Relaxed structures: Pbcn AlTaO4(010) on P42/mnm TiO2(100)

2 cells of AlTaO4(010) on 3 of TiO2(100), with [001] along [010]; the film is strained by −0.6% and −3.4% in the plane and +1.8% along its normal. The learned potential PET-MAD placed the film on the substrate, for up to three pairs of terminations. DFT then relaxed up to 6 Å on each side of the interface, with the rest of the substrate held and the rest of the film rigid, and the same atoms of each slab alone.

The interface (16 Al, 112 O, 16 Ta and 24 Ti atoms), relaxed in r2SCAN+rVV10:
168
Lattice="0 4.5875 0 -8.8722 0 0 0 0 56" pbc="T T F"
O -5.917 1.715 7.428
O -2.959 1.715 7.428
O -0.002 1.715 7.428
Ti -7.397 2.211 8.403
Ti -4.44 2.211 8.403
Ti -1.482 2.211 8.403
O -8.87 3.413 9.185
O -5.912 3.413 9.185
O -2.955 3.413 9.185
O -7.392 1.005 9.771
O -4.435 1.005 9.771
O -1.478 1.005 9.771
Ti -5.925 4.555 10.645
Ti -2.967 4.555 10.645
Ti -0.01 4.555 10.645
O -7.394 3.74 11.54
O -4.437 3.74 11.54
O -1.479 3.74 11.54
O -5.914 1.45 12.054
O -2.957 1.45 12.054
O 0.001 1.45 12.054
Ti -7.394 2.294 12.958
Ti -4.436 2.294 12.958
Ti -1.479 2.294 12.958
O -5.915 3.192 13.856
O -2.957 3.192 13.856
O 0 3.192 13.856
O -7.394 0.898 14.354
O -4.436 0.898 14.354
O -1.479 0.898 14.354
Ti -5.915 0 15.252
Ti -2.957 0 15.252
Ti 0 0 15.252
O -7.394 3.689 16.15
O -4.436 3.689 16.15
O -1.479 3.689 16.15
O -5.915 1.396 16.648
O -2.957 1.396 16.648
O 0 1.396 16.648
Ti -7.394 2.294 17.546
Ti -4.436 2.294 17.546
Ti -1.479 2.294 17.546
O -5.915 3.192 18.444
O -2.957 3.192 18.444
O 0 3.192 18.444
O -7.394 0.898 18.942
O -4.436 0.898 18.942
O -1.479 0.898 18.942
Ti -5.915 0 19.84
Ti -2.957 0 19.84
Ti 0 0 19.84
O -7.4 3.674 20.688
O -4.417 3.697 20.716
O -1.487 3.717 20.722
O -5.892 1.353 21.299
O -2.962 1.443 21.3
O -0.016 1.387 21.287
Ti -7.384 2.234 22.007
Ti -4.341 2.319 22.232
Ti -1.515 2.333 22.256
O -5.907 3.34 22.81
O -0.017 3.348 22.925
O -2.948 3.317 23.098
O -7.377 1.168 23.616
O -4.362 1.097 23.746
O -1.536 1.104 23.678
Ti -5.949 4.49 24.184
Ti -8.789 0.001 24.271
Ti -2.984 0.076 24.761
O -7.35 3.693 24.998
O -4.592 3.61 25.166
O -1.287 4.038 25.435
O -3.46 0.394 26.636
O -5.933 2.15 26.816
O -8.181 0.439 26.863
O -1.415 2.124 26.942
Al -4.79 3.535 26.989
Al -0.445 3.634 27.078
Ta -7.029 1.312 28.037
Ta -2.523 1.321 28.137
O -3.807 2.794 28.296
O -5.71 4.41 28.273
O -8.248 2.836 28.354
O -1.384 4.35 28.424
O -8.006 0.526 29.792
O -3.589 0.535 29.792
O -6.009 2.076 29.766
O -1.565 2.054 29.791
Ta -4.8 3.595 30.013
Ta -0.324 3.599 30.054
Al -6.993 1.299 31.153
Al -2.578 1.291 31.17
O -8.035 2.791 31.31
O -3.613 2.804 31.273
O -5.963 4.379 31.285
O -1.533 4.377 31.298
O -8.049 0.503 32.58
O -3.613 0.503 32.58
O -5.958 2.088 32.58
O -1.522 2.088 32.58
Al -7.003 3.589 32.698
Al -2.567 3.589 32.698
Ta -4.786 1.293 33.856
Ta -0.349 1.293 33.856
O -8.007 2.827 34.089
O -3.571 2.827 34.089
O -5.998 4.347 34.088
O -1.562 4.347 34.088
O -8.22 0.534 35.517
O -3.783 0.534 35.517
O -5.791 2.055 35.517
O -1.355 2.055 35.517
Ta -7.007 3.586 35.749
Ta -2.571 3.586 35.749
Al -4.788 1.294 36.907
Al -0.352 1.294 36.907
O -8.175 2.793 37.027
O -3.739 2.793 37.027
O -5.831 4.377 37.023
O -1.395 4.377 37.023
O -8.177 0.5 38.311
O -3.74 0.5 38.311
O -5.831 2.084 38.313
O -1.395 2.084 38.313
Al -4.787 3.586 38.43
Al -0.351 3.586 38.43
Ta -7.006 1.294 39.588
Ta -2.57 1.294 39.588
O -8.217 2.829 39.82
O -3.781 2.829 39.82
O -5.791 4.348 39.82
O -1.355 4.348 39.82
O -8.005 0.533 41.248
O -3.569 0.533 41.248
O -5.997 2.053 41.249
O -1.56 2.053 41.249
Ta -4.785 3.589 41.48
Ta -0.349 3.589 41.48
Al -7.002 1.294 42.638
Al -2.566 1.294 42.638
O -8.05 2.796 42.757
O -3.614 2.796 42.757
O -5.957 4.381 42.759
O -1.521 4.381 42.759
O -8.043 0.495 44.035
O -3.607 0.495 44.035
O -5.964 2.094 44.035
O -1.528 2.094 44.035
Al -7.004 3.588 44.203
Al -2.568 3.588 44.203
Ta -4.786 1.292 45.263
Ta -0.35 1.292 45.263
O -7.985 2.783 45.587
O -3.549 2.783 45.587
O -6.022 4.391 45.585
O -1.586 4.391 45.585
O -8.27 0.432 46.966
O -3.834 0.432 46.966
O -5.743 2.154 46.967
O -1.307 2.154 46.967
Ta -7.009 3.583 47.35
Ta -2.573 3.583 47.35
Al -4.79 1.29 48.173
Al -0.354 1.29 48.173
O -5.965 0.014 48.564
O -1.529 0.014 48.564
O -8.052 2.567 48.566
O -3.616 2.567 48.566

The strained slab of Pbcn AlTaO4(010) alone (16 Al, 64 O and 16 Ta atoms), relaxed in r2SCAN+rVV10:
96
Lattice="0 4.5875 0 -8.8722 0 0 0 0 35.84" pbc="T T F"
O -8.042 0.281 7.026
O -3.606 0.281 7.026
O -5.947 2.318 7.027
O -1.51 2.318 7.027
Al -4.776 3.593 7.423
Al -0.34 3.593 7.423
Ta -6.994 1.299 8.234
Ta -2.558 1.299 8.234
O -8.256 2.735 8.633
O -3.82 2.735 8.633
O -5.731 4.452 8.633
O -1.295 4.452 8.633
O -7.976 0.499 10.004
O -3.54 0.499 10.004
O -6.01 2.102 10.003
O -1.574 2.102 10.003
Ta -4.775 3.594 10.329
Ta -0.339 3.594 10.329
Al -6.993 1.301 11.381
Al -2.557 1.301 11.381
O -8.031 2.793 11.561
O -3.595 2.793 11.561
O -5.955 4.396 11.561
O -1.519 4.396 11.561
O -8.039 0.508 12.831
O -3.603 0.508 12.831
O -5.947 2.094 12.831
O -1.511 2.094 12.831
Al -6.993 3.595 12.949
Al -2.557 3.595 12.949
Ta -4.775 1.299 14.107
Ta -0.339 1.299 14.107
O -7.997 2.833 14.339
O -3.561 2.833 14.339
O -5.988 4.353 14.339
O -1.552 4.353 14.339
O -8.209 0.54 15.768
O -3.773 0.54 15.768
O -5.781 2.061 15.767
O -1.345 2.061 15.767
Ta -6.997 3.592 15.999
Ta -2.561 3.592 15.999
Al -4.777 1.3 17.157
Al -0.341 1.3 17.157
O -8.165 2.799 17.277
O -3.729 2.799 17.277
O -5.82 4.383 17.273
O -1.384 4.383 17.273
O -8.166 0.506 18.562
O -3.73 0.506 18.562
O -5.82 2.09 18.563
O -1.384 2.09 18.563
Al -4.776 3.592 18.681
Al -0.34 3.592 18.681
Ta -6.996 1.3 19.838
Ta -2.56 1.3 19.838
O -8.207 2.835 20.07
O -3.771 2.835 20.07
O -5.781 4.354 20.071
O -1.345 4.354 20.071
O -7.995 0.539 21.499
O -3.559 0.539 21.499
O -5.986 2.059 21.5
O -1.55 2.059 21.5
Ta -4.775 3.595 21.731
Ta -0.339 3.595 21.731
Al -6.992 1.3 22.889
Al -2.556 1.3 22.889
O -8.04 2.802 23.008
O -3.603 2.802 23.008
O -5.947 4.386 23.009
O -1.511 4.386 23.009
O -8.033 0.501 24.286
O -3.596 0.501 24.286
O -5.954 2.1 24.286
O -1.518 2.1 24.286
Al -6.994 3.594 24.454
Al -2.558 3.594 24.454
Ta -4.776 1.298 25.513
Ta -0.34 1.298 25.513
O -7.975 2.789 25.838
O -3.539 2.789 25.838
O -6.011 4.397 25.836
O -1.575 4.397 25.836
O -8.259 0.438 27.217
O -3.823 0.438 27.217
O -5.733 2.16 27.218
O -1.296 2.16 27.218
Ta -6.999 3.589 27.601
Ta -2.563 3.589 27.601
Al -4.779 1.296 28.424
Al -0.343 1.296 28.424
O -5.955 0.02 28.814
O -1.519 0.02 28.814
O -8.041 2.573 28.817
O -3.605 2.573 28.817
